Relaxed point defects in IrN2 (P21/c)

Each is one defect in a periodic cell, named by the atoms that it adds and removes. Nearby atoms may have rearranged, and its site needn't be the most stable one. Unless it was free, the lattice is the bulk crystal's, which may come from another functional.

One interstitial Na atom (Ir32N64Na, charge -1), loosely relaxed in r2SCAN:
97
Lattice="0 9.7974 0 -9.6736 4.8987 -0.0202 -3.0368 4.8987 9.2693" pbc="T T T"
N -3.527 2.887 0.718
N -8.368 7.78 0.723
N -3.524 7.792 0.723
N -8.378 12.685 0.736
N -6.075 4.426 0.883
N -1.212 4.423 0.913
N -6.052 9.319 0.913
N -1.224 9.33 0.945
Ir -8.912 4.909 1.018
Ir -4.083 4.922 0.952
Ir -8.902 9.801 1.011
Ir -4.065 9.802 1.012
Ir -6.43 12.247 1.241
Ir -1.578 2.458 1.285
Ir -6.412 7.352 1.264
Ir -1.571 7.363 1.279
N -4.434 11.772 1.342
N -9.26 6.877 1.375
N -4.422 6.888 1.354
N -9.26 11.773 1.379
N -6.954 5.328 1.537
N -2.115 5.344 1.521
N -6.944 10.222 1.55
N -2.116 10.235 1.58
N -4.379 4.529 2.849
N -9.098 9.383 3.038
N -4.268 9.364 3.039
N -9.136 14.286 3.034
N -1.967 2.958 3.231
N -6.812 7.819 3.227
N -1.963 7.866 3.237
N -6.836 12.713 3.216
Ir -9.654 7.36 3.325
Ir -4.817 7.351 3.308
Ir -4.871 12.174 3.254
Ir -9.65 12.264 3.321
Ir -2.217 4.977 3.501
N -5.241 5.416 3.592
Ir -7.149 9.785 3.584
Ir -2.323 9.812 3.614
Ir -7.184 14.698 3.582
N -5.164 10.243 3.694
N -9.951 10.291 3.719
N -10.01 15.192 3.691
N -7.705 6.92 3.887
N -2.838 6.947 3.879
N -7.703 11.813 3.889
N -2.876 11.841 3.912
Na -3.951 4.027 4.607
N -4.999 7.745 5.35
N -9.846 7.783 5.363
N -5.099 12.545 5.425
N -9.851 12.689 5.355
N -7.532 9.31 5.546
N -2.709 9.312 5.56
N -7.585 14.226 5.552
Ir -10.322 9.823 5.695
Ir -5.555 9.76 5.656
Ir -10.397 14.705 5.652
N -2.523 4.448 5.767
Ir -5.665 14.717 5.75
Ir -7.899 7.35 5.921
Ir -3.043 7.343 5.929
Ir -7.909 12.24 5.925
N -5.911 6.874 6.03
N -5.949 11.689 6.048
N -10.72 11.781 6.022
Ir -3.014 12.187 6.01
N -10.718 16.671 6.034
N -8.386 10.223 6.205
N -3.6 10.198 6.221
N -8.46 15.128 6.206
N -3.52 5.346 6.284
N -10.606 9.371 7.731
N -5.765 9.366 7.678
N -10.621 14.27 7.683
N -5.799 14.283 7.721
N -8.304 7.835 7.862
N -3.468 7.818 7.88
N -8.313 12.73 7.869
N -3.466 12.708 7.914
Ir -6.316 7.359 7.977
Ir -6.327 12.244 7.987
Ir -11.155 12.251 7.976
Ir -11.143 17.144 8.01
Ir -8.661 9.809 8.213
Ir -3.817 9.786 8.244
Ir -8.668 14.703 8.226
N -11.504 10.279 8.345
N -6.662 10.275 8.301
Ir -3.825 14.7 8.263
N -11.508 15.173 8.329
N -6.689 15.192 8.351
N -4.365 6.92 8.534
N -9.203 11.826 8.513
N -4.368 11.808 8.538
N -9.192 16.723 8.507

One interstitial Na atom (Ir32N64Na, atomic moments summing to 0.9 μB), loosely relaxed in r2SCAN:
97
Lattice="0 9.7974 0 -9.6736 4.8987 -0.0202 -3.0368 4.8987 9.2693" pbc="T T T"
N -3.518 2.886 0.72
N -8.36 7.78 0.724
N -3.515 7.792 0.723
N -8.37 12.684 0.739
N -6.07 4.428 0.886
N -1.206 4.422 0.912
N -6.048 9.321 0.918
N -1.218 9.33 0.947
Ir -8.907 4.909 1.018
Ir -4.077 4.923 0.951
Ir -8.896 9.798 1.011
Ir -4.06 9.804 1.01
Ir -6.422 12.246 1.243
Ir -1.567 2.454 1.29
Ir -6.404 7.351 1.268
Ir -1.562 7.36 1.285
N -4.425 11.771 1.343
N -9.252 6.876 1.376
N -4.414 6.887 1.353
N -9.253 11.771 1.379
N -6.949 5.328 1.543
N -2.107 5.344 1.52
N -6.94 10.223 1.558
N -2.111 10.234 1.582
N -4.382 4.524 2.847
N -9.094 9.381 3.04
N -4.264 9.359 3.04
N -9.131 14.284 3.036
N -1.961 2.96 3.23
N -6.806 7.819 3.226
N -1.957 7.867 3.236
N -6.83 12.712 3.216
Ir -4.816 7.348 3.311
Ir -9.653 7.36 3.328
Ir -4.869 12.176 3.258
Ir -9.648 12.261 3.327
Ir -2.216 4.98 3.494
N -5.242 5.411 3.586
Ir -7.148 9.782 3.594
Ir -2.316 9.815 3.614
Ir -7.182 14.697 3.592
N -5.163 10.24 3.686
N -9.953 10.288 3.716
N -10.007 15.191 3.689
N -7.7 6.919 3.884
N -2.834 6.947 3.873
N -7.698 11.81 3.885
N -2.874 11.841 3.91
Na -3.942 4.027 4.605
N -5.008 7.748 5.351
N -9.855 7.785 5.364
N -5.106 12.549 5.424
N -9.859 12.69 5.356
N -7.537 9.31 5.554
N -2.715 9.31 5.561
Ir -5.561 9.764 5.646
N -7.594 14.227 5.558
Ir -10.407 14.706 5.644
Ir -10.328 9.821 5.689
Ir -5.67 14.719 5.741
N -2.529 4.449 5.785
Ir -7.908 7.35 5.916
Ir -3.05 7.34 5.927
Ir -7.916 12.241 5.919
N -5.921 6.878 6.028
N -5.958 11.693 6.046
N -10.729 11.781 6.019
Ir -3.022 12.188 6.01
N -10.727 16.671 6.033
N -8.396 10.226 6.207
N -3.606 10.199 6.218
N -8.471 15.129 6.209
N -3.529 5.346 6.283
N -10.606 9.374 7.73
N -5.767 9.368 7.67
N -10.623 14.272 7.679
N -5.8 14.283 7.714
N -8.309 7.833 7.863
N -3.471 7.82 7.879
N -8.317 12.729 7.869
N -3.468 12.711 7.917
Ir -6.322 7.36 7.973
Ir -6.332 12.245 7.981
Ir -11.159 12.253 7.97
Ir -11.143 17.146 8.004
Ir -8.661 9.803 8.218
Ir -3.821 9.787 8.246
Ir -8.669 14.7 8.234
N -11.505 10.282 8.346
N -6.663 10.277 8.298
Ir -3.826 14.702 8.268
N -11.509 15.174 8.327
N -6.689 15.192 8.347
N -4.37 6.922 8.534
N -9.207 11.824 8.514
N -4.372 11.81 8.539
N -9.195 16.72 8.509

One interstitial Mg atom (Ir32MgN64, charge +2), loosely relaxed in r2SCAN:
97
Lattice="0 9.7974 0 -9.6736 4.8987 -0.0202 -3.0368 4.8987 9.2693" pbc="T T T"
N -3.509 2.883 0.721
N -8.349 7.781 0.719
N -3.508 7.789 0.724
N -8.356 12.686 0.733
N -6.059 4.426 0.901
N -1.194 4.421 0.917
N -6.045 9.321 0.923
N -1.209 9.332 0.942
Ir -8.895 4.911 1.007
Ir -4.059 4.917 0.964
Ir -8.887 9.8 1.008
Ir -4.051 9.798 1.006
Ir -1.556 2.454 1.294
Ir -6.395 7.352 1.283
Ir -1.548 7.364 1.285
N -4.419 11.764 1.335
Ir -6.414 12.245 1.256
N -9.24 6.877 1.369
N -4.404 6.885 1.356
N -9.24 11.775 1.373
N -2.085 5.348 1.528
N -6.943 5.327 1.557
N -6.936 10.223 1.563
N -2.101 10.235 1.578
N -4.336 4.521 2.893
N -9.085 9.376 3.041
N -4.262 9.358 3.043
N -9.115 14.284 3.033
N -1.949 2.951 3.227
N -6.804 7.824 3.233
N -1.948 7.868 3.233
Ir -4.861 12.161 3.249
N -6.823 12.712 3.222
Ir -9.648 7.353 3.325
Ir -4.813 7.356 3.314
Ir -9.637 12.268 3.324
Ir -2.207 4.977 3.503
N -5.243 5.433 3.611
Ir -7.146 9.786 3.599
Ir -2.306 9.81 3.609
Ir -7.163 14.706 3.603
N -5.162 10.233 3.686
N -9.934 10.295 3.701
N -9.998 15.187 3.685
N -7.697 6.924 3.891
N -2.827 6.955 3.87
N -7.691 11.815 3.891
N -2.869 11.835 3.905
Mg -3.977 4.028 4.627
N -9.864 7.782 5.359
N -5.015 7.761 5.356
N -5.095 12.55 5.411
N -9.864 12.692 5.353
N -7.55 9.314 5.557
N -2.713 9.312 5.561
N -7.608 14.229 5.569
Ir -10.408 14.705 5.643
N -2.551 4.437 5.748
Ir -10.362 9.819 5.662
Ir -5.571 9.773 5.655
Ir -5.687 14.74 5.755
Ir -3.057 7.35 5.926
Ir -7.918 7.357 5.922
Ir -7.928 12.243 5.924
N -5.932 6.9 6.03
N -5.961 11.705 6.042
N -10.742 11.786 6.009
Ir -3.023 12.172 6.002
N -10.727 16.666 6.034
N -8.423 10.226 6.207
N -3.604 10.198 6.215
N -8.48 15.133 6.212
N -3.559 5.362 6.264
N -10.607 9.378 7.709
N -5.78 9.372 7.677
N -10.627 14.273 7.679
N -5.819 14.285 7.719
N -8.315 7.839 7.873
N -3.478 7.821 7.881
N -8.325 12.731 7.878
N -3.468 12.707 7.919
Ir -6.328 7.364 7.97
Ir -6.336 12.246 7.978
Ir -11.165 12.252 7.958
Ir -11.143 17.144 7.998
Ir -8.667 9.808 8.232
Ir -3.828 9.785 8.246
Ir -8.677 14.701 8.244
N -11.511 10.285 8.332
N -6.673 10.281 8.308
Ir -3.835 14.697 8.26
N -11.511 15.173 8.329
N -6.7 15.197 8.35
N -4.374 6.921 8.535
N -9.214 11.827 8.523
N -4.374 11.809 8.537
N -9.2 16.724 8.517

One interstitial Mg atom (Ir32MgN64), loosely relaxed in r2SCAN:
97
Lattice="0 9.7974 0 -9.6736 4.8987 -0.0202 -3.0368 4.8987 9.2693" pbc="T T T"
N -3.516 2.896 0.726
N -8.351 7.78 0.724
N -3.512 7.785 0.729
N -8.361 12.682 0.732
N -6.047 4.434 0.914
N -6.048 9.327 0.892
N -1.191 9.311 0.913
N -1.217 4.431 0.958
Ir -8.884 4.904 1.007
Ir -4.063 4.921 1.016
Ir -8.892 9.798 1.023
Ir -4.055 9.8 0.997
Ir -6.414 12.256 1.228
Ir -1.553 2.462 1.278
Ir -1.558 7.346 1.287
Ir -6.396 7.354 1.268
N -4.418 11.794 1.345
N -9.239 6.875 1.37
N -4.412 6.889 1.382
N -9.245 11.77 1.374
N -6.943 10.234 1.499
N -2.08 10.219 1.542
N -6.932 5.335 1.559
N -2.114 5.338 1.586
N -4.281 4.512 3.039
N -9.178 9.376 3.03
N -4.337 9.362 2.983
N -9.086 14.272 3.031
N -1.938 2.999 3.221
N -6.834 7.831 3.214
N -1.965 7.811 3.231
N -6.84 12.734 3.201
Ir -9.647 7.363 3.319
Ir -4.833 7.368 3.335
Ir -9.652 12.251 3.319
Ir -4.871 12.323 3.254
Ir -7.253 9.787 3.523
Ir -2.2 9.762 3.508
N -5.34 10.263 3.537
Ir -2.329 4.932 3.613
Ir -7.149 14.701 3.594
N -5.171 5.4 3.7
N -10.025 10.29 3.687
N -9.952 15.173 3.689
N -7.699 6.92 3.882
N -2.879 6.948 3.912
N -7.706 11.821 3.873
N -2.799 11.945 3.854
Mg -3.919 10.669 4.644
N -9.853 7.793 5.356
N -5.042 7.754 5.391
N -9.85 12.684 5.354
N -5.004 12.66 5.352
N -7.588 9.321 5.51
N -2.716 4.469 5.576
Ir -5.562 4.896 5.646
N -2.633 9.283 5.645
Ir -10.399 9.823 5.65
N -7.544 14.21 5.55
Ir -10.36 14.703 5.66
Ir -5.643 9.72 5.795
Ir -7.9 7.348 5.915
Ir -3.065 7.353 5.95
Ir -7.901 12.242 5.912
N -5.922 6.839 6.027
N -5.922 11.741 6.042
N -10.744 11.785 6.014
Ir -3.013 12.334 6.009
N -10.714 16.69 6.031
N -3.615 5.345 6.227
N -8.448 10.222 6.198
N -8.416 15.12 6.202
N -3.519 10.187 6.382
N -10.611 9.381 7.686
N -10.607 14.277 7.699
N -5.767 14.269 7.68
N -5.773 9.361 7.759
N -8.296 7.834 7.86
N -3.466 7.819 7.907
N -8.3 12.727 7.865
N -3.447 12.734 7.926
Ir -6.315 7.343 7.984
Ir -11.149 12.252 7.973
Ir -6.312 12.253 7.975
Ir -11.125 17.155 8.005
Ir -8.655 9.807 8.225
Ir -8.641 14.695 8.217
Ir -3.809 9.787 8.304
N -11.503 10.283 8.323
Ir -3.818 14.701 8.254
N -6.661 15.172 8.313
N -6.676 10.286 8.355
N -11.483 15.177 8.35
N -4.361 6.914 8.539
N -9.192 11.825 8.515
N -4.359 11.821 8.543
N -9.176 16.718 8.499

One interstitial Mg atom (Ir32MgN64, charge +1, atomic moments summing to 0.9 μB), loosely relaxed in r2SCAN:
97
Lattice="0 9.7974 0 -9.6736 4.8987 -0.0202 -3.0368 4.8987 9.2693" pbc="T T T"
N -3.509 2.894 0.725
N -8.346 7.781 0.723
N -3.509 7.784 0.729
N -8.357 12.682 0.729
N -6.045 4.433 0.915
N -6.046 9.325 0.895
N -1.188 9.31 0.915
N -1.214 4.428 0.958
Ir -8.882 4.907 1.005
Ir -4.061 4.92 1.015
Ir -8.89 9.802 1.014
Ir -4.052 9.802 0.997
Ir -6.409 12.256 1.236
Ir -1.55 2.459 1.285
Ir -1.556 7.344 1.289
Ir -6.391 7.352 1.272
N -4.414 11.793 1.344
N -9.234 6.876 1.369
N -4.408 6.886 1.382
N -9.241 11.771 1.373
N -6.943 10.232 1.504
N -6.93 5.334 1.562
N -2.11 5.336 1.589
N -2.073 10.216 1.551
N -4.279 4.511 3.043
N -9.163 9.375 3.032
N -4.321 9.356 2.989
N -9.079 14.269 3.03
N -1.927 3.002 3.221
N -6.825 7.828 3.217
N -1.955 7.809 3.233
N -6.831 12.734 3.203
Ir -9.639 7.361 3.324
Ir -4.828 7.364 3.337
Ir -9.643 12.249 3.324
Ir -4.862 12.323 3.257
Ir -7.235 9.786 3.535
Ir -2.201 9.763 3.524
N -5.335 10.263 3.521
Ir -2.324 4.935 3.615
Ir -7.146 14.699 3.595
N -5.171 5.399 3.701
N -10.02 10.289 3.684
N -9.947 15.173 3.679
N -7.692 6.917 3.88
N -2.872 6.947 3.91
N -7.698 11.818 3.872
N -2.79 11.95 3.853
Mg -3.925 10.674 4.645
N -9.857 7.795 5.354
N -5.047 7.753 5.395
N -9.854 12.683 5.355
N -5.009 12.662 5.356
N -7.592 9.32 5.516
N -2.717 4.474 5.578
Ir -10.404 9.822 5.646
N -7.549 14.212 5.551
Ir -10.376 14.702 5.643
Ir -5.568 4.894 5.651
N -2.632 9.28 5.652
Ir -5.653 9.719 5.791
Ir -7.905 7.347 5.911
Ir -3.068 7.352 5.949
Ir -7.902 12.244 5.91
N -5.928 6.837 6.027
N -5.927 11.742 6.042
N -10.748 11.784 6.013
Ir -3.014 12.337 6.007
N -10.721 16.693 6.026
N -3.618 5.35 6.223
N -8.455 10.223 6.196
N -8.429 15.119 6.199
N -3.523 10.189 6.38
N -10.615 9.383 7.683
N -10.608 14.278 7.689
N -5.773 14.27 7.681
N -5.78 9.36 7.757
N -8.303 7.836 7.861
N -3.471 7.82 7.909
N -8.306 12.73 7.865
N -3.454 12.737 7.925
Ir -6.323 7.344 7.978
Ir -11.154 12.254 7.968
Ir -6.318 12.254 7.971
Ir -11.132 17.156 7.994
Ir -8.659 9.808 8.229
Ir -8.645 14.697 8.221
Ir -3.815 9.786 8.305
N -11.506 10.284 8.323
Ir -3.824 14.702 8.253
N -11.486 15.177 8.344
N -6.668 15.173 8.314
N -6.679 10.287 8.354
N -4.368 6.915 8.541
N -9.198 11.827 8.514
N -4.365 11.823 8.541
N -9.185 16.72 8.499

One interstitial Be atom (BeIr32N64, charge +2), loosely relaxed in r2SCAN:
97
Lattice="0 9.7974 0 -9.6736 4.8987 -0.0202 -3.0368 4.8987 9.2693" pbc="T T T"
N -3.505 2.88 0.727
N -8.345 7.777 0.718
N -3.505 7.784 0.726
N -8.343 12.679 0.718
N -6.038 4.424 0.915
N -1.186 4.418 0.929
N -6.038 9.323 0.919
N -1.197 9.324 0.939
Ir -8.882 4.904 1.005
Ir -4.034 4.911 1.005
Ir -8.877 9.801 1.001
Ir -4.048 9.801 1.008
Ir -1.553 2.45 1.295
Ir -6.389 7.355 1.278
Ir -1.545 7.358 1.292
Ir -6.397 12.249 1.267
N -9.234 6.872 1.368
N -4.398 6.88 1.372
N -9.232 11.772 1.364
N -4.409 11.764 1.352
N -6.927 5.328 1.561
N -2.071 5.337 1.561
N -6.928 10.225 1.562
N -2.091 10.226 1.577
N -4.282 4.504 3.046
N -9.095 9.377 3.041
N -4.26 9.367 3.042
N -9.106 14.279 3.038
N -1.95 2.938 3.234
N -6.8 7.826 3.23
N -1.949 7.848 3.241
N -6.814 12.716 3.223
Ir -9.644 7.355 3.321
Ir -4.807 7.366 3.327
Ir -4.832 12.19 3.294
Ir -9.636 12.261 3.316
Ir -2.259 4.951 3.56
Ir -7.142 9.793 3.595
Ir -2.304 9.803 3.608
Ir -7.155 14.699 3.595
N -5.22 5.439 3.674
N -9.964 10.289 3.68
N -5.159 10.252 3.685
N -9.995 15.183 3.683
N -7.693 6.922 3.884
N -2.839 6.947 3.886
N -7.689 11.816 3.887
N -2.853 11.816 3.895
Be -3.988 3.982 4.608
N -9.864 7.774 5.354
N -5.019 7.783 5.36
N -5.047 12.623 5.375
N -9.862 12.676 5.353
N -2.693 4.44 5.615
N -7.56 9.32 5.553
N -2.712 9.318 5.565
Ir -10.406 9.798 5.649
N -7.584 14.222 5.555
Ir -10.406 14.693 5.64
Ir -5.609 4.937 5.688
Ir -5.572 9.795 5.656
Ir -7.909 7.353 5.916
Ir -3.068 7.358 5.932
Ir -7.913 12.245 5.919
N -5.922 6.896 6.02
N -5.939 11.746 6.03
N -10.752 11.775 6.006
Ir -3.05 12.199 5.961
N -10.738 16.658 6.017
N -8.452 10.223 6.194
N -3.604 10.212 6.214
N -8.456 15.126 6.202
N -3.617 5.367 6.256
N -10.621 9.379 7.677
N -5.789 9.371 7.688
N -10.624 14.274 7.675
N -5.796 14.277 7.694
N -8.317 7.831 7.87
N -3.479 7.829 7.885
N -8.323 12.728 7.874
N -3.473 12.721 7.905
Ir -6.328 7.35 7.968
Ir -6.332 12.246 7.974
Ir -11.164 12.254 7.957
Ir -11.159 17.145 7.965
Ir -8.67 9.798 8.235
Ir -3.832 9.796 8.25
Ir -8.67 14.695 8.237
N -11.514 10.284 8.32
N -6.682 10.277 8.329
Ir -3.833 14.699 8.262
N -11.512 15.174 8.322
N -6.686 15.181 8.332
N -4.372 6.924 8.537
N -9.21 11.821 8.522
N -4.372 11.819 8.536
N -9.206 16.72 8.516

One interstitial Be atom (BeIr32N64), loosely relaxed in r2SCAN:
97
Lattice="0 9.7974 0 -9.6736 4.8987 -0.0202 -3.0368 4.8987 9.2693" pbc="T T T"
N -3.525 2.885 0.727
N -8.355 7.781 0.718
N -3.516 7.78 0.728
N -8.362 12.683 0.722
N -6.05 4.43 0.919
N -1.21 4.425 0.933
N -6.05 9.325 0.905
N -1.203 9.318 0.925
Ir -8.892 4.91 1.007
Ir -4.062 4.908 1.016
Ir -8.896 9.804 1
Ir -4.06 9.801 0.998
Ir -1.564 2.456 1.276
Ir -1.562 7.349 1.285
Ir -6.397 7.355 1.275
Ir -6.411 12.255 1.252
N -9.245 6.877 1.37
N -4.412 6.878 1.38
N -9.246 11.774 1.37
N -4.42 11.781 1.361
N -6.943 10.229 1.531
N -6.937 5.333 1.562
N -2.105 5.329 1.575
N -2.096 10.223 1.558
N -4.282 4.495 3.042
N -9.129 9.379 3.024
N -4.276 9.35 2.995
N -9.105 14.275 3.033
N -1.95 2.956 3.232
N -6.813 7.84 3.224
N -1.966 7.815 3.237
N -6.823 12.737 3.216
Ir -9.643 7.356 3.324
Ir -4.817 7.353 3.332
Ir -9.65 12.247 3.321
Ir -4.84 12.293 3.302
Ir -2.327 4.912 3.61
Ir -7.197 9.801 3.555
Ir -2.282 9.771 3.57
Ir -7.15 14.706 3.595
N -5.171 5.391 3.7
N -10.006 10.28 3.683
N -5.188 10.261 3.662
N -9.971 15.179 3.694
N -7.691 6.931 3.886
N -2.865 6.927 3.906
N -7.697 11.824 3.881
N -2.841 11.87 3.887
Be -3.928 10.71 4.671
N -9.849 7.787 5.356
N -5.027 7.761 5.384
N -9.847 12.678 5.354
N -5.018 12.675 5.369
N -7.556 9.325 5.538
N -2.713 4.449 5.573
N -2.641 9.275 5.584
Ir -10.394 9.81 5.645
N -7.546 14.215 5.551
Ir -5.563 4.903 5.656
Ir -10.365 14.7 5.655
Ir -5.588 9.752 5.758
Ir -3.061 7.341 5.937
Ir -7.897 7.352 5.92
Ir -7.898 12.242 5.917
N -5.917 6.855 6.024
N -10.74 11.775 6.01
N -5.917 11.755 6.041
Ir -3.034 12.3 5.964
N -10.719 16.681 6.022
N -3.61 5.336 6.221
N -8.438 10.22 6.203
N -3.556 10.206 6.24
N -8.424 15.122 6.2
N -10.617 9.379 7.682
N -5.791 9.368 7.735
N -10.619 14.275 7.686
N -5.779 14.274 7.687
N -8.306 7.836 7.866
N -3.474 7.823 7.888
N -8.31 12.73 7.868
N -3.459 12.733 7.903
Ir -6.322 7.349 7.979
Ir -11.158 12.252 7.966
Ir -6.323 12.258 7.975
Ir -11.142 17.153 7.983
Ir -8.664 9.808 8.231
Ir -8.657 14.701 8.22
Ir -3.823 14.697 8.247
Ir -3.832 9.795 8.258
N -11.509 10.282 8.322
N -6.685 10.288 8.347
N -11.503 15.178 8.327
N -6.675 15.177 8.318
N -4.365 6.918 8.531
N -9.203 11.827 8.517
N -4.366 11.823 8.532
N -9.192 16.723 8.508

One interstitial Be atom (BeIr32N64, charge +1, atomic moments summing to 0.9 μB), loosely relaxed in r2SCAN:
97
Lattice="0 9.7974 0 -9.6736 4.8987 -0.0202 -3.0368 4.8987 9.2693" pbc="T T T"
N -3.514 2.887 0.73
N -8.348 7.781 0.718
N -3.51 7.783 0.729
N -8.352 12.681 0.722
N -6.046 4.43 0.92
N -1.206 4.425 0.934
N -6.044 9.324 0.907
N -1.197 9.318 0.929
Ir -8.886 4.907 1.004
Ir -4.06 4.912 1.016
Ir -8.889 9.803 1
Ir -4.055 9.804 1.002
Ir -1.557 2.453 1.288
Ir -1.557 7.348 1.29
Ir -6.391 7.353 1.275
Ir -6.4 12.254 1.259
N -9.237 6.876 1.368
N -4.407 6.879 1.38
N -9.239 11.772 1.368
N -4.412 11.783 1.362
N -6.935 10.229 1.535
N -6.932 5.333 1.564
N -2.1 5.329 1.575
N -2.09 10.22 1.568
N -4.28 4.493 3.046
N -4.269 9.346 3.003
N -9.126 9.377 3.032
N -9.099 14.274 3.034
N -1.946 2.954 3.234
N -6.808 7.836 3.222
N -1.959 7.809 3.24
N -6.816 12.737 3.216
Ir -9.642 7.357 3.323
Ir -4.814 7.354 3.335
Ir -9.643 12.25 3.323
Ir -4.834 12.292 3.306
Ir -2.32 4.907 3.611
Ir -7.189 9.799 3.556
Ir -2.277 9.767 3.58
Ir -7.148 14.703 3.597
N -5.17 5.391 3.698
N -10.005 10.282 3.681
N -5.191 10.259 3.66
N -9.969 15.179 3.687
N -7.688 6.928 3.881
N -2.862 6.923 3.904
N -7.691 11.822 3.876
N -2.839 11.869 3.889
Be -3.923 10.708 4.664
N -9.857 7.789 5.353
N -5.034 7.76 5.385
N -9.855 12.678 5.354
N -5.024 12.678 5.37
N -7.562 9.326 5.539
N -2.718 4.451 5.577
N -2.647 9.271 5.591
Ir -10.4 9.811 5.64
N -7.553 14.218 5.554
Ir -10.38 14.7 5.641
Ir -5.572 4.901 5.654
Ir -5.594 9.751 5.748
Ir -3.068 7.34 5.937
Ir -7.903 7.354 5.913
Ir -7.903 12.245 5.911
N -5.925 6.855 6.024
N -10.748 11.775 6.01
N -5.924 11.756 6.04
Ir -3.042 12.3 5.964
N -10.729 16.684 6.017
N -3.617 5.337 6.222
N -8.446 10.222 6.199
N -3.565 10.205 6.233
N -8.438 15.124 6.198
N -10.618 9.381 7.678
N -5.794 9.366 7.727
N -10.618 14.276 7.679
N -5.782 14.274 7.684
N -8.311 7.835 7.865
N -3.478 7.826 7.892
N -8.313 12.73 7.866
N -3.463 12.739 7.905
Ir -6.328 7.348 7.978
Ir -11.16 12.253 7.961
Ir -6.326 12.256 7.973
Ir -11.146 17.155 7.974
Ir -8.663 9.806 8.233
Ir -8.656 14.699 8.225
Ir -3.834 9.799 8.262
N -11.51 10.282 8.32
N -6.685 10.287 8.344
Ir -3.828 14.703 8.253
N -11.503 15.179 8.324
N -6.677 15.177 8.319
N -4.37 6.921 8.537
N -9.205 11.826 8.516
N -4.368 11.827 8.533
N -9.198 16.723 8.51

One interstitial C atom (CIr32N64, charge +2), loosely relaxed in r2SCAN:
97
Lattice="0 9.7974 0 -9.6736 4.8987 -0.0202 -3.0368 4.8987 9.2693" pbc="T T T"
N -3.492 2.874 0.736
N -8.342 7.797 0.725
N -8.32 12.661 0.713
N -3.481 7.774 0.758
N -5.956 9.361 0.834
N -6.005 4.411 0.899
N -1.215 4.434 0.936
Ir -8.808 4.892 0.898
N -1.133 9.307 0.909
Ir -4.037 4.9 1.013
Ir -8.889 9.801 1.019
Ir -6.353 7.362 1.245
Ir -3.909 9.796 1.177
Ir -1.521 2.457 1.279
N -9.223 6.89 1.3
Ir -1.538 7.336 1.297
Ir -6.372 12.226 1.26
N -4.392 6.871 1.379
N -9.23 11.767 1.372
N -4.362 11.765 1.411
N -6.88 5.33 1.538
N -6.889 10.211 1.524
N -1.96 10.251 1.508
N -2.091 5.332 1.581
N -8.911 14.097 2.852
N -9.11 9.36 3.042
N -4.261 4.46 3.05
N -4.446 9.318 3.098
N -1.998 2.919 3.226
N -6.795 7.847 3.217
N -2.013 7.825 3.21
N -6.781 12.71 3.222
Ir -4.844 7.332 3.348
Ir -9.64 12.227 3.328
Ir -4.831 12.256 3.329
C -9.513 15.109 3.338
Ir -9.668 7.334 3.376
Ir -2.574 9.798 3.446
Ir -7.053 4.895 3.571
Ir -2.315 4.895 3.608
Ir -7.167 9.8 3.594
N -5.12 5.359 3.704
N -10.013 10.26 3.698
N -5.242 10.285 3.704
N -7.644 6.944 3.883
N -2.865 6.914 3.89
N -7.693 11.819 3.879
N -2.92 11.837 3.872
N -10.486 15.291 4.102
N -9.853 7.782 5.401
N -5.025 7.776 5.374
N -9.854 12.679 5.405
N -5.026 12.672 5.376
N -2.666 9.376 5.521
N -7.501 14.21 5.529
N -2.724 4.427 5.568
N -7.569 9.336 5.563
Ir -10.411 9.801 5.64
Ir -5.549 4.898 5.675
Ir -5.578 9.802 5.661
Ir -7.876 7.363 5.906
Ir -3.059 7.368 5.915
Ir -7.901 12.24 5.915
Ir -3.08 12.243 5.926
N -5.905 6.871 6.033
N -10.76 11.77 6.012
N -5.922 11.769 6.025
Ir -10.304 14.708 5.969
N -8.325 15.165 6.131
N -10.739 16.695 6.1
N -3.605 5.339 6.208
N -8.451 10.232 6.199
N -3.602 10.225 6.186
N -10.618 9.367 7.653
N -5.796 9.366 7.681
N -5.836 14.282 7.737
N -8.343 12.729 7.836
N -10.749 14.222 7.825
N -8.319 7.827 7.868
N -3.5 7.832 7.872
N -3.5 12.728 7.876
Ir -6.352 7.34 7.987
Ir -11.194 12.235 7.975
Ir -6.338 12.258 7.98
Ir -11.185 17.169 7.971
Ir -8.788 14.699 8.076
Ir -8.66 9.797 8.226
Ir -3.852 14.697 8.221
Ir -3.862 9.8 8.25
N -11.512 10.27 8.266
N -6.679 10.275 8.33
N -6.76 15.132 8.419
N -11.577 15.192 8.374
N -4.387 6.925 8.517
N -9.213 11.82 8.505
N -4.388 11.823 8.527
N -9.229 16.722 8.491
